Relaxed surfaces of KSnP (P63mc)

Miller indices refer to the conventional cell with roughly a = 4.0 Å, c = 12.8 Å. A slab's termination, or an adsorbate's site, needn't be the most stable one. Unless it was free, the lattice is the bulk crystal's, which may come from another functional.

A (0001) slab (4 K, 4 P and 4 Sn atoms), relaxed in r2SCAN with the first 4 atoms held:
12
Lattice="3.9947 0 0 0 6.9189 0 0 0 28.5395" pbc="T T F"
P 1.997 1.153 12.032
P 0 4.613 12.032
K 0 0 14.27
K 1.997 3.459 14.27
K 0 6.859 8.228
Sn 0 2.322 10.737
Sn 1.997 5.756 10.806
Sn 1.997 1.108 17.127
Sn 0 4.65 17.15
P 0 2.287 18.337
P 1.997 5.784 18.437
K 1.997 3.399 20.345

A (10-10) slab (10 K, 10 P and 10 Sn atoms), relaxed in r2SCAN with the first 16 atoms held:
30
Lattice="3.9947 0 0 0 12.9795 0 0 0 32.8573" pbc="T T F"
Sn 0 2.957 12.393
P 0 10.72 12.393
P 1.997 4.23 13.546
Sn 1.997 9.447 13.546
K 0 6.467 14.699
K 0 12.957 14.699
Sn 1.997 2.957 15.852
P 1.997 10.72 15.852
P 0 4.23 17.005
Sn 0 9.447 17.005
K 1.997 6.467 18.158
K 1.997 12.957 18.158
Sn 0 2.957 19.312
P 0 10.72 19.312
P 1.997 4.23 20.465
Sn 1.997 9.447 20.465
K 0 12.704 7.393
Sn 1.997 2.849 8.574
P 1.997 10.884 8.867
P 0 3.81 9.885
Sn 0 9.667 9.959
K 1.997 6.458 10.73
K 1.997 12.969 11.255
K 0 6.479 21.603
K 0 12.948 22.128
Sn 1.997 3.177 22.899
P 1.997 10.299 22.972
P 0 4.394 23.99
Sn 0 9.339 24.283
K 1.997 6.215 25.464

A (0001) slab (2 K, 2 P and 2 Sn atoms), relaxed in r2SCAN with the first 3 atoms held:
6
Lattice="3.9947 0 0 -1.9973 3.4595 0 0 0 25.5598" pbc="T T F"
K 0 0 11.29
Sn 0 2.306 14.27
P 1.997 1.153 15.542
Sn 1.997 1.153 7.865
P 0 2.306 9.14
K 0 0 17.705

A (10-12) slab (10 K, 10 P and 10 Sn atoms), relaxed in r2SCAN with the first 8 atoms held:
30
Lattice="3.9947 0 0 0 14.7085 0 0 0 29.3875" pbc="T T F"
P 1.997 1.02 12.449
Sn 1.997 13.521 13.886
K 0 2.452 14.519
P 0 7.29 14.484
K 1.997 9.807 14.519
Sn 1.997 5.624 14.903
P 0 14.102 15.502
Sn 0 11.894 16.938
K 1.997 12.723 7.729
Sn 1.997 1.641 8.203
P 0 10.416 8.244
K 0 6.025 8.332
Sn 1.997 8.914 8.775
P 0 2.815 9.367
Sn 0 0.463 10.772
K 0 11.399 11.291
K 1.997 4.151 11.503
P 1.997 8.889 11.464
Sn 0 7.25 11.849
K 1.997 0.75 17.608
P 1.997 5.583 17.568
K 0 8.005 17.568
Sn 0 3.941 18.054
P 1.997 12.483 18.566
Sn 1.997 10.068 19.554
Sn 1.997 2.69 20.73
P 0 4.32 20.731
K 0 12.998 20.956
K 1.997 6.89 21.054
P 0 9.748 21.093

A (10-13) slab (10 K, 10 P and 10 Sn atoms), relaxed in r2SCAN with the first 11 atoms held:
30
Lattice="3.9947 0 0 1.9973 16.6186 0 0 0 29.01" pbc="T T F"
P 3.995 16.322 12.177
P 1.997 7.652 12.628
Sn 3.995 5.938 12.734
K 3.995 10.12 13.124
Sn 3.995 13.887 13.184
K 3.995 0.73 14.475
P 1.997 14.161 14.879
P 3.995 5.492 15.33
Sn 1.997 3.778 15.435
K 1.997 7.959 15.826
Sn 1.997 11.727 15.886
Sn 1.997 2.546 8.026
K 3.995 5.678 8.808
P 3.995 1.69 9.335
P 3.995 9.884 9.902
K 1.997 12.3 9.923
Sn 1.997 8.315 10.045
Sn 1.997 15.929 10.502
K 1.997 2.941 11.722
K 3.995 15.118 17.248
P 3.995 11.98 17.609
Sn 3.995 1.657 17.879
P 1.997 3.354 18.145
Sn 3.995 9.443 18.209
K 3.995 5.987 18.642
P 1.997 8.806 19.646
K 1.997 12.099 20.106
P 3.995 0.263 20.183
Sn 3.995 15.421 20.879
K 1.997 2.465 21.143

A (0001) slab (6 K, 6 P and 6 Sn atoms), relaxed in r2SCAN with the first 6 atoms held:
18
Lattice="6.9189 0 0 3.4595 5.992 0 0 0 28.5395" pbc="T T F"
P 4.613 0 12.032
P 1.153 1.997 12.032
P 4.613 3.995 12.032
K 0 0 14.27
K 3.459 1.997 14.27
K 6.919 3.995 14.27
K 0 0 8.265
Sn 2.348 0 10.757
Sn 5.745 2.033 10.757
Sn 2.285 3.959 10.757
Sn 4.597 0 17.296
Sn 1.161 2.011 17.296
Sn 4.621 3.981 17.296
P 2.275 0 18.566
P 5.782 1.97 18.566
P 2.322 4.022 18.566
K 3.459 1.997 20.557
K 6.919 3.995 20.557
